Relaxed crystal structures

LiCr2O4 (Imma), relaxed in r2SCAN+U:
{"group": "Imma", "cell": {"a": 5.742, "b": 5.814, "c": 8.077}, "sites": [["Li", "4d", 0.25, 0.25, 0.75], ["Cr", "4a", 0, 0, 0], ["Cr", "4e", 0, 0.25, 0.3696], ["O", "8h", 0, 0.0047, 0.2436], ["O", "8i", 0.2379, 0.25, 0.0015]]}

CrO2 (I-42d), relaxed in r2SCAN+U:
{"group": "I-42d", "cell": {"a": 5.038, "c": 7.917}, "sites": [["Cr", "4a", 0, 0, 0], ["O", "8d", 0.1458, 0.25, 0.125]]}

CrO (Pm-3m), relaxed in r2SCAN+U:
{"group": "Pm-3m", "cell": {"a": 3.981}, "sites": [["Cr", "3c", 0, 0.5, 0.5], ["O", "3d", 0.5, 0, 0]]}

LiCr3O4 (Cmmm), relaxed in r2SCAN+U:
{"group": "Cmmm", "cell": {"a": 5.933, "b": 5.783, "c": 5.265}, "sites": [["Li", "2a", 0, 0, 0], ["Cr", "2b", 0.5, 0, 0], ["Cr", "4f", 0.25, 0.25, 0.5], ["O", "8n", 0, 0.2608, 0.2544]]}

LiCr7O8 (Immm), relaxed in r2SCAN+U:
{"group": "Immm", "cell": {"a": 5.905, "b": 5.87, "c": 10.651}, "sites": [["Li", "2a", 0, 0, 0], ["Cr", "2d", 0.5, 0, 0.5], ["Cr", "2b", 0, 0.5, 0.5], ["Cr", "2c", 0.5, 0.5, 0], ["Cr", "8k", 0.25, 0.25, 0.25], ["O", "8l", 0, 0.2643, 0.1254], ["O", "8l", 0, 0.2493, 0.3747]]}

LiCr15O16 (Pmmm), relaxed in r2SCAN+U:
{"group": "Pmmm", "cell": {"a": 5.917, "b": 5.895, "c": 10.681}, "sites": [["Li", "1a", 0, 0, 0], ["Cr", "1e", 0, 0.5, 0], ["Cr", "1b", 0.5, 0, 0], ["Cr", "1f", 0.5, 0.5, 0], ["Cr", "8A", 0.248, 0.2524, 0.2485], ["Cr", "1c", 0, 0, 0.5], ["Cr", "1d", 0.5, 0, 0.5], ["Cr", "1g", 0, 0.5, 0.5], ["Cr", "1h", 0.5, 0.5, 0.5], ["O", "4u", 0, 0.2638, 0.1242], ["O", "4v", 0.5, 0.2504, 0.1249], ["O", "4u", 0, 0.2499, 0.3746], ["O", "4v", 0.5, 0.2492, 0.374]]}

Cr5O6 (Cmmm), relaxed in r2SCAN+U:
{"group": "Cmmm", "cell": {"a": 5.656, "b": 13.78, "c": 2.996}, "sites": [["Cr", "2b", 0.5, 0, 0], ["Cr", "4j", 0, 0.0957, 0.5], ["Cr", "4e", 0.25, 0.25, 0], ["O", "8p", 0.2372, 0.1018, 0], ["O", "4j", 0, 0.2419, 0.5]]}
